Relaxed crystal structures

Tl2MoI6 (R-3), relaxed in r2SCAN+rVV10:
{"group": "R-3", "cell": {"a": 7.923, "c": 18.677}, "sites": [["Tl", "6c", 0, 0, 0.2882], ["Mo", "3a", 0, 0, 0], ["I", "18f", -0.0748, 0.2413, 0.9146]]}

CrTe2 (P-3m1), relaxed in rev-vdW-DF2:
{"group": "P-3m1", "cell": {"a": 3.801, "c": 6.076}, "sites": [["Cr", "1a", 0, 0, 0], ["Te", "2d", "1/3", "2/3", 0.2555]]}

CrGeTe3 (R-3), relaxed in rev-vdW-DF2:
{"group": "R-3", "cell": {"a": 6.896, "c": 20.365}, "sites": [["Cr", "6c", 0, 0, 0.1654], ["Ge", "6c", 0, 0, 0.4407], ["Te", "18f", 0.0035, 0.3754, 0.4159]]}
